Relaxed structures: R-3c PrAlO3(11-20) on Ama2 Sr2SnS4(100)

2 cells of PrAlO3(11-20) on 2 of Sr2SnS4(100), with [2-201] along [001]; the film is strained by −2.4% and −3.5% in the plane and +1.8% along its normal. The learned potential PET-MAD placed the film on the substrate, for up to three pairs of terminations. DFT then relaxed up to 6 Å on each side of the interface, with the rest of the substrate held and the rest of the film rigid, and the same atoms of each slab alone.

The interface (28 Al, 84 O, 28 Pr, 32 S, 8 Sn and 16 Sr atoms), relaxed in r2SCAN+rVV10:
196
Lattice="4.1895 5.9473 0 -8.4424 5.9473 0 0 0 53.76" pbc="T T F"
Sr -4.183 11.736 7.118
S 1.395 6.453 7.295
S -5.47 6.173 7.408
S -2.026 7.355 8.952
Sn -4.41 7.521 9.091
S 0.215 1.629 9.236
Sn -2.212 1.814 9.212
S -2.569 4.146 9.185
S -4.806 9.914 9.221
Sr 0.517 4.479 9.364
Sr -5.493 4.103 9.619
S -5.092 6.593 11.226
S 1.192 6.664 11.219
Sr 0.012 0.019 11.69
Sr -2.135 6.019 11.654
S -0.506 3.337 12.251
S -2.632 9.284 12.251
Sr -2.451 2.074 14.201
Sn -5.993 4.462 14.201
Sn 0.323 4.461 14.201
S -3.642 4.895 14.201
S 2.674 4.895 14.201
S -7.079 6.631 14.201
S -0.763 6.631 14.201
Sr -4.577 8.021 14.201
S -0.506 3.337 16.151
S -2.632 9.284 16.151
Sr -2.129 5.944 16.7
Sr 4.187 5.943 16.7
S -5.13 6.594 17.248
S 1.186 6.594 17.248
S 0.185 1.514 19.198
Sn -2.224 1.807 19.198
S -2.607 4.166 19.198
Sr -5.664 4.338 19.198
Sr 0.652 4.338 19.198
S -1.941 7.461 19.198
Sn -4.35 7.754 19.198
S -4.733 10.113 19.198
S -5.146 6.581 21.138
S 1.211 6.588 21.145
Sr -2.098 5.949 21.71
Sr -8.36 5.981 21.736
S -0.408 3.338 22.167
S -2.656 9.302 22.152
Sr -4.786 8.091 23.822
Sr -2.31 1.986 23.986
S -3.766 4.731 24.037
Sn -6.143 4.393 24.214
Sn 0.388 4.455 24.153
S 2.7 4.929 24.235
S -0.66 6.635 24.189
S -7.111 6.553 24.435
S -2.784 8.897 25.959
S -0.583 3.329 26.059
Sr -2.277 5.662 26.355
O -3.704 4.482 28.07
O 0.506 1.341 28.166
O 2.511 4.29 28.158
O -1.741 7.118 28.185
Pr -1.509 9.362 28.608
O 0.749 7.816 28.796
O -3.427 10.751 28.898
Pr 2.794 6.381 29.008
Pr 0.672 3.386 29.064
O -1.305 4.793 29.233
Al -2.657 3.479 29.275
Al -6.854 6.425 29.307
Al -0.478 6.507 29.339
O -5.533 7.787 29.265
Al -4.707 9.487 29.278
Pr -3.582 6.401 29.482
O -3.403 8.703 30.438
O -1.548 2.523 30.494
O -5.709 5.508 30.49
O 0.792 5.783 30.472
O 0.631 1.008 30.725
O -3.566 4.064 30.692
O 2.944 4.234 30.737
O -1.33 7.15 30.763
O 0.644 3.431 31.652
O -3.585 6.411 31.806
Al -0.396 1.934 31.926
Pr -1.433 4.885 31.95
Al 1.703 4.915 31.92
Al -4.624 4.89 31.962
Pr -5.708 7.904 31.968
Al -2.501 7.901 31.968
Pr 0.67 7.875 31.997
Pr -3.537 10.828 31.98
O 2.732 6.409 32.217
O -1.473 9.374 32.231
O 0.752 1.35 33.335
O -1.356 2.817 33.298
O -3.467 4.298 33.333
O 0.521 5.541 33.26
O -5.593 5.786 33.304
O -3.7 8.533 33.264
O 2.619 4.051 33.364
O -1.588 7.038 33.384
O 0.643 7.883 34.439
O -3.578 10.856 34.439
Al -2.5 3.423 34.677
Pr 0.658 3.424 34.698
Al -6.721 6.396 34.677
Pr -3.563 6.397 34.698
Al -0.405 6.396 34.677
Pr 2.753 6.398 34.658
Al -4.626 9.37 34.677
Pr -1.468 9.372 34.658
O -1.452 4.909 34.914
O -5.674 7.883 34.914
O 0.575 1.072 36.011
O -3.646 4.046 36.011
O 0.744 5.773 36.008
O -3.477 8.746 36.008
O -1.537 2.559 36.057
O 2.856 4.287 36.061
O -5.758 5.532 36.057
O -1.365 7.261 36.061
O 0.659 3.422 37.154
O -3.563 6.396 37.154
Al -0.389 1.936 37.392
Al -4.61 4.909 37.392
Pr -1.452 4.911 37.373
Al 1.706 4.909 37.392
Pr -5.674 7.885 37.373
Al -2.516 7.883 37.392
Pr 0.642 7.884 37.413
Pr -3.579 10.858 37.413
O 2.753 6.396 37.629
O -1.468 9.37 37.629
O 0.76 1.312 38.723
O -3.462 4.286 38.723
O 0.559 5.533 38.726
O -3.662 8.506 38.726
O -1.349 2.8 38.776
O 2.668 4.045 38.772
O -5.571 5.774 38.776
O -1.553 7.019 38.772
O 0.643 7.883 39.869
O -3.578 10.856 39.869
Al -2.5 3.423 40.107
Pr 0.658 3.424 40.128
Al -6.721 6.396 40.107
Pr -3.563 6.397 40.128
Al -0.405 6.396 40.107
Pr 2.753 6.398 40.088
Al -4.626 9.37 40.107
Pr -1.468 9.372 40.088
O -1.452 4.909 40.344
O -5.674 7.883 40.344
O 0.564 1.107 41.429
O -3.657 4.08 41.429
O -1.554 2.58 41.502
O 2.83 4.28 41.455
O -5.775 5.554 41.502
O 0.725 5.774 41.477
O -1.391 7.254 41.455
O -3.497 8.747 41.477
O 0.631 3.441 42.645
O -3.59 6.415 42.645
Al -0.399 1.94 42.846
Al -4.62 4.913 42.846
Pr -1.434 4.903 42.786
Al 1.701 4.916 42.845
Pr -5.655 7.876 42.786
Al -2.52 7.889 42.845
Pr 0.65 7.878 42.864
Pr -3.572 10.852 42.864
O 2.764 6.389 43.032
O -1.458 9.363 43.032
O 0.791 1.254 44.085
O 2.73 4.032 44.1
O -3.431 4.228 44.085
O -1.491 7.006 44.1
O -1.377 2.747 44.299
O 0.599 5.579 44.281
O -5.598 5.721 44.299
O -3.622 8.553 44.281
Al -2.591 3.536 45.525
Al -6.812 6.51 45.525
Al -0.543 6.451 45.529
Al -4.764 9.424 45.529
Pr 2.791 6.373 45.597
O 0.77 7.793 45.644
Pr -1.43 9.347 45.597
O -3.451 10.767 45.644
Pr 0.688 3.408 45.715
Pr -3.533 6.382 45.715
O -1.287 4.798 45.926
O -5.508 7.772 45.926
O 0.397 1.342 46.644
O -3.824 4.316 46.644
O 2.531 4.374 46.654
O -1.69 7.348 46.654

The strained slab of R-3c PrAlO3(11-20) alone (28 Al, 84 O and 28 Pr atoms), relaxed in r2SCAN+rVV10:
140
Lattice="4.1895 5.9473 0 -8.4424 5.9473 0 0 0 32" pbc="T T F"
O 0.437 1.438 6.768
O 2.481 4.332 6.78
O -3.784 4.411 6.768
O -1.74 7.306 6.78
O 0.828 7.78 7.451
O -3.393 10.754 7.452
Pr 2.778 6.406 7.707
Pr -1.443 9.38 7.707
Pr 0.684 3.429 7.832
O -1.321 4.84 7.831
Pr -3.537 6.403 7.832
O -5.542 7.813 7.831
Al -2.654 3.495 7.87
Al -6.875 6.469 7.87
Al -0.497 6.548 7.875
Al -4.718 9.522 7.875
O -1.52 2.606 9.138
O -5.742 5.58 9.138
O 0.73 5.776 9.119
O -3.492 8.749 9.119
O 0.608 1.041 9.305
O -3.614 4.014 9.305
O 2.916 4.29 9.323
O -1.305 7.264 9.323
O 0.683 3.429 10.304
O -3.538 6.403 10.304
Pr -1.441 4.923 10.529
Pr -5.662 7.896 10.529
Al -0.388 1.96 10.559
Al -4.609 4.934 10.558
Al 1.703 4.935 10.558
Al -2.518 7.909 10.558
Pr 0.672 7.889 10.609
Pr -3.549 10.863 10.609
O 2.721 6.443 10.813
O -1.5 9.417 10.813
O 0.753 1.348 11.94
O -1.345 2.847 11.912
O -3.468 4.322 11.94
O 0.524 5.548 11.883
O -5.566 5.821 11.912
O -3.697 8.522 11.883
O 2.646 4.083 11.971
O -1.575 7.057 11.971
O 0.651 7.901 13.048
O -3.571 10.875 13.048
Al -2.492 3.441 13.286
Pr 0.666 3.442 13.307
Al -6.713 6.415 13.286
Pr -3.555 6.416 13.307
Al -0.397 6.415 13.286
Pr 2.761 6.417 13.267
Al -4.619 9.388 13.286
Pr -1.461 9.39 13.267
O -1.445 4.928 13.523
O -5.666 7.902 13.523
O 0.583 1.091 14.62
O -3.638 4.064 14.62
O 0.752 5.791 14.617
O -3.47 8.765 14.617
O -1.529 2.577 14.666
O 2.864 4.306 14.67
O -5.75 5.551 14.666
O -1.357 7.279 14.67
O 0.666 3.441 15.763
O -3.555 6.415 15.763
Al -0.381 1.954 16.001
Al -4.603 4.928 16.001
Pr -1.445 4.93 15.982
Al 1.714 4.928 16.001
Pr -5.666 7.904 15.982
Al -2.508 7.902 16.001
Pr 0.65 7.903 16.022
Pr -3.571 10.876 16.022
O 2.761 6.415 16.238
O -1.46 9.388 16.238
O 0.767 1.331 17.332
O -3.454 4.305 17.332
O 0.567 5.551 17.335
O -3.654 8.525 17.335
O -1.342 2.819 17.385
O 2.676 4.064 17.381
O -5.563 5.792 17.385
O -1.545 7.038 17.381
O 0.651 7.901 18.478
O -3.571 10.875 18.478
Al -2.492 3.441 18.716
Pr 0.666 3.442 18.737
Al -6.713 6.415 18.716
Pr -3.555 6.416 18.737
Al -0.397 6.415 18.716
Pr 2.761 6.417 18.697
Al -4.619 9.388 18.716
Pr -1.461 9.39 18.697
O -1.445 4.928 18.953
O -5.666 7.902 18.953
O 0.572 1.125 20.038
O -3.649 4.099 20.038
O -1.546 2.599 20.111
O 2.838 4.299 20.064
O -5.767 5.572 20.111
O 0.732 5.792 20.086
O -1.384 7.273 20.064
O -3.489 8.766 20.086
O 0.639 3.46 21.254
O -3.582 6.434 21.254
Pr -1.426 4.921 21.395
Pr -5.648 7.895 21.395
Al -0.391 1.958 21.455
Al -4.612 4.932 21.455
Al 1.709 4.934 21.454
Al -2.512 7.908 21.454
Pr 0.657 7.897 21.473
Pr -3.564 10.87 21.473
O 2.772 6.408 21.641
O -1.45 9.382 21.641
O 0.798 1.273 22.694
O 2.738 4.051 22.709
O -3.423 4.246 22.694
O -1.483 7.024 22.709
O -1.369 2.766 22.908
O 0.607 5.598 22.89
O -5.59 5.74 22.908
O -3.614 8.571 22.89
Al -2.583 3.555 24.134
Al -6.804 6.528 24.134
Al -0.536 6.469 24.138
Al -4.757 9.443 24.138
Pr 2.799 6.392 24.206
Pr -1.423 9.365 24.206
Pr 0.696 3.427 24.324
Pr -3.525 6.4 24.324
O 0.778 7.812 24.253
O -3.443 10.785 24.253
O -1.279 4.817 24.535
O -5.501 7.79 24.535
O 0.405 1.361 25.253
O -3.816 4.334 25.253
O 2.539 4.393 25.262
O -1.682 7.366 25.262

The interface (28 Al, 84 O, 28 Pr, 32 S, 8 Sn and 16 Sr atoms), relaxed in r2SCAN+rVV10:
196
Lattice="4.1895 5.9473 0 -8.4424 5.9473 0 0 0 53.76" pbc="T T F"
Sr -4.183 11.736 7.078
S 1.395 6.453 7.255
S -5.47 6.173 7.369
S -2.026 7.355 8.912
S -2.569 4.146 9.145
Sn -4.41 7.521 9.052
S 0.215 1.629 9.196
Sn -2.212 1.814 9.172
S -4.806 9.914 9.181
Sr 0.517 4.479 9.324
Sr -5.493 4.103 9.579
S -5.092 6.593 11.186
S 1.192 6.664 11.179
Sr -2.135 6.019 11.615
Sr 0.012 0.019 11.65
S -0.506 3.337 12.211
S -2.632 9.284 12.211
Sr -2.451 2.074 14.161
Sn -5.993 4.462 14.161
Sn 0.323 4.461 14.161
S -3.642 4.895 14.161
S 2.674 4.895 14.161
S -7.079 6.631 14.161
S -0.763 6.631 14.161
Sr -4.577 8.021 14.161
S -0.506 3.337 16.111
S -2.632 9.284 16.111
Sr -2.129 5.944 16.66
Sr 4.187 5.943 16.66
S -5.13 6.594 17.208
S 1.186 6.594 17.208
S 0.185 1.514 19.158
Sn -2.224 1.807 19.158
S -2.607 4.166 19.158
Sr -5.664 4.338 19.158
Sr 0.652 4.338 19.158
S -1.941 7.461 19.158
Sn -4.35 7.754 19.158
S -4.733 10.113 19.158
S -5.159 6.579 21.105
S 1.235 6.584 21.105
Sr -2.142 5.947 21.664
Sr -8.327 5.987 21.738
S -0.363 3.356 22.136
S -2.69 9.301 22.183
Sr -4.899 8.143 23.786
Sr -2.268 2.001 23.971
S -3.752 4.648 24.024
Sn 0.355 4.568 24.099
S -0.683 6.746 24.071
S 2.678 4.988 24.228
Sn -1.929 10.218 24.298
S -7.071 6.446 24.552
S -0.61 3.427 25.978
S -2.906 8.78 25.987
Sr -2.328 5.879 26.225
O -5.434 4.833 28.095
O -0.73 6.109 28.082
O -5.004 8.933 28.147
O -1.312 1.766 28.183
O -3.059 5.427 28.79
O 1.094 2.407 29.039
Pr -0.928 3.891 28.98
Pr -3.113 9.833 29.018
Pr -5.251 6.89 29.108
Pr 1.103 6.898 29.236
Al -0.081 1.047 29.289
Al 2.302 3.764 29.284
Al -4.262 4.081 29.256
O 3.228 5.369 29.282
Al -1.907 6.777 29.309
O -0.993 8.404 29.33
O -2.903 3.258 30.312
O 0.973 4.633 30.34
O -3.255 7.565 30.336
O -7.185 6.148 30.357
O -0.814 1.677 30.803
O -4.974 4.724 30.766
O -1.172 6.097 30.771
O -5.4 9.095 30.801
O 1.091 6.906 31.707
O -3.083 9.839 31.666
Al -2.02 2.42 31.934
Al -6.249 5.383 31.904
Al 0.064 5.406 31.929
Pr 3.241 5.381 31.892
Al -4.153 8.384 31.917
Pr -1.003 8.394 31.902
Pr 1.121 2.417 31.973
Pr -3.082 5.399 32.004
O -5.208 6.89 32.144
O -0.97 3.907 32.162
O -3.226 3.108 33.194
O 1.274 4.728 33.194
O -7.448 6.063 33.195
O -2.952 7.694 33.194
O -1.136 1.603 33.4
O -5.348 4.573 33.381
O -0.832 6.22 33.388
O -5.037 9.196 33.395
O 1.133 2.424 34.417
O -3.088 5.398 34.417
Pr -0.978 3.913 34.636
Pr -5.199 6.887 34.636
Al 0.085 0.937 34.655
Al -4.136 3.911 34.655
Al 2.18 3.911 34.655
Al -2.041 6.885 34.655
Pr 1.117 6.886 34.676
Pr -3.104 9.859 34.676
O 3.228 5.398 34.892
O -0.994 8.371 34.892
O -0.875 1.802 36.038
O -2.987 3.288 35.986
O 1.034 4.534 35.989
O -5.096 4.775 36.038
O -1.078 6.021 36.035
O -7.208 6.261 35.986
O -3.188 7.508 35.989
O -5.3 8.994 36.035
O 1.117 6.885 37.132
O -3.104 9.858 37.132
Al -2.025 2.424 37.37
Pr 1.133 2.425 37.391
Al -6.246 5.398 37.37
Pr -3.089 5.399 37.391
Al 0.069 5.398 37.37
Pr 3.227 5.4 37.351
Al -4.152 8.371 37.37
Pr -0.994 8.373 37.351
O -0.978 3.911 37.607
O -5.199 6.885 37.607
O -3.172 3.048 38.704
O 1.218 4.774 38.701
O -7.393 6.021 38.704
O -3.003 7.748 38.701
O -1.063 1.56 38.75
O -5.284 4.534 38.75
O -0.891 6.262 38.754
O -5.112 9.236 38.754
O 1.133 2.424 39.847
O -3.088 5.398 39.847
Al 0.085 0.937 40.085
Al -4.136 3.911 40.085
Pr -0.978 3.913 40.066
Al 2.18 3.911 40.085
Pr -5.199 6.887 40.066
Al -2.041 6.885 40.085
Pr 1.117 6.886 40.106
Pr -3.104 9.859 40.106
O 3.228 5.398 40.322
O -0.994 8.371 40.322
O -2.95 3.238 41.368
O 0.996 4.582 41.37
O -7.171 6.212 41.368
O -3.226 7.556 41.37
O -0.847 1.747 41.518
O -5.068 4.721 41.518
O -1.105 6.076 41.517
O -5.326 9.049 41.517
O 1.12 6.883 42.641
O -3.101 9.856 42.641
Al -2.02 2.426 42.819
Pr 1.134 2.426 42.842
Al -6.241 5.4 42.819
Pr -3.088 5.399 42.842
Al 0.067 5.394 42.819
Pr 3.229 5.4 42.774
Al -4.155 8.368 42.819
Pr -0.992 8.374 42.774
O -0.978 3.911 42.989
O -5.199 6.885 42.989
O -3.215 3.144 43.998
O 1.263 4.673 43.997
O -7.437 6.117 43.998
O -2.959 7.647 43.997
O -1.065 1.643 44.372
O -5.286 4.617 44.372
O -0.884 6.179 44.376
O -5.105 9.153 44.376
Al 0.239 0.798 45.492
Al -3.982 3.772 45.492
Al 2.034 4.049 45.492
Al -2.187 7.022 45.492
O 1.136 2.423 45.557
Pr -0.974 3.911 45.575
O -3.085 5.397 45.557
Pr -5.195 6.885 45.575
Pr 1.12 6.886 45.699
Pr -3.101 9.859 45.699
O 3.229 5.4 45.807
O -0.993 8.373 45.807
O -2.772 3.006 46.637
O 0.82 4.814 46.636
O -6.993 5.979 46.637
O -3.401 7.788 46.636

The strained slab of R-3c PrAlO3(11-20) alone (28 Al, 84 O and 28 Pr atoms), relaxed in r2SCAN+rVV10:
140
Lattice="4.1895 5.9473 0 -8.4424 5.9473 0 0 0 32" pbc="T T F"
O -1.273 1.842 6.768
O -5.494 4.815 6.767
O -0.661 5.988 6.767
O -4.882 8.962 6.767
O 1.144 2.428 7.587
O -3.078 5.402 7.587
Pr -0.967 3.915 7.718
Pr -5.188 6.889 7.718
Pr 1.128 6.889 7.841
Pr -3.093 9.862 7.841
Al -0.056 1.089 7.888
Al 2.344 3.767 7.887
Al -4.277 4.063 7.888
O 3.238 5.402 7.889
Al -1.877 6.741 7.887
O -0.983 8.376 7.889
O -2.944 3.213 8.992
O 1.011 4.617 8.992
O -7.165 6.187 8.992
O -3.211 7.591 8.992
O -0.791 1.708 9.409
O -5.013 4.681 9.409
O -1.143 6.122 9.409
O -5.364 9.096 9.409
O 1.128 6.888 10.343
O -3.093 9.862 10.343
Pr 3.238 5.402 10.527
Pr -0.983 8.376 10.527
Al -2.015 2.42 10.563
Pr 1.143 2.428 10.603
Al -6.236 5.394 10.563
Pr -3.078 5.402 10.603
Al 0.081 5.41 10.563
Al -4.141 8.383 10.563
O -0.967 3.915 10.768
O -5.188 6.889 10.768
O -3.215 3.104 11.831
O 1.28 4.727 11.832
O -7.436 6.078 11.831
O -2.942 7.7 11.832
O -1.117 1.609 12.021
O -5.338 4.582 12.021
O -0.818 6.222 12.02
O -5.039 9.196 12.02
O 1.144 2.428 13.048
O -3.077 5.402 13.048
Al 0.096 0.941 13.285
Al -4.125 3.915 13.285
Pr -0.967 3.917 13.267
Al 2.191 3.915 13.285
Pr -5.189 6.89 13.267
Al -2.03 6.889 13.285
Pr 1.127 6.889 13.306
Pr -3.094 9.863 13.306
O 3.238 5.402 13.522
O -0.983 8.375 13.522
O -2.976 3.292 14.617
O 1.044 4.538 14.62
O -7.198 6.265 14.617
O -3.177 7.512 14.62
O -0.864 1.806 14.669
O -5.085 4.779 14.669
O -1.068 6.025 14.666
O -5.289 8.998 14.666
O 1.128 6.888 15.763
O -3.093 9.862 15.763
Al -2.015 2.428 16
Pr 1.143 2.429 16.021
Al -6.236 5.402 16
Pr -3.078 5.403 16.021
Al 0.08 5.402 16
Pr 3.238 5.404 15.982
Al -4.141 8.375 16
Pr -0.983 8.377 15.982
O -0.967 3.915 16.237
O -5.188 6.888 16.237
O -3.161 3.051 17.335
O 1.229 4.778 17.331
O -7.382 6.025 17.335
O -2.992 7.752 17.331
O -1.052 1.564 17.381
O -5.273 4.538 17.381
O -0.88 6.266 17.384
O -5.101 9.24 17.384
O 1.144 2.428 18.478
O -3.077 5.402 18.478
Al 0.096 0.941 18.715
Al -4.125 3.915 18.715
Pr -0.967 3.917 18.697
Al 2.191 3.915 18.715
Pr -5.189 6.89 18.697
Al -2.03 6.889 18.715
Pr 1.127 6.889 18.736
Pr -3.094 9.863 18.736
O 3.238 5.402 18.952
O -0.983 8.375 18.952
O -2.94 3.242 19.999
O 1.006 4.586 20
O -7.161 6.215 19.999
O -3.215 7.56 20
O -0.837 1.751 20.149
O -5.058 4.725 20.149
O -1.094 6.079 20.147
O -5.315 9.053 20.147
O 1.13 6.886 21.271
O -3.091 9.86 21.271
Al -2.009 2.43 21.45
Al -6.23 5.404 21.45
Al 0.077 5.398 21.45
Pr 3.24 5.404 21.405
Al -4.144 8.371 21.45
Pr -0.981 8.378 21.405
Pr 1.144 2.429 21.473
Pr -3.077 5.403 21.473
O -0.967 3.915 21.62
O -5.188 6.889 21.62
O -3.205 3.147 22.628
O 1.273 4.677 22.628
O -7.426 6.121 22.628
O -2.948 7.651 22.628
O -1.054 1.647 23.003
O -5.275 4.621 23.003
O -0.873 6.183 23.006
O -5.094 9.156 23.006
Al 0.25 0.802 24.123
Al -3.972 3.776 24.123
Al 2.045 4.053 24.122
Al -2.177 7.026 24.122
O 1.147 2.427 24.188
Pr -0.963 3.915 24.205
O -3.074 5.4 24.188
Pr -5.184 6.889 24.205
Pr 1.131 6.889 24.33
Pr -3.091 9.863 24.33
O 3.239 5.403 24.438
O -0.982 8.377 24.438
O -2.761 3.009 25.268
O 0.831 4.818 25.267
O -6.982 5.983 25.268
O -3.39 7.792 25.267
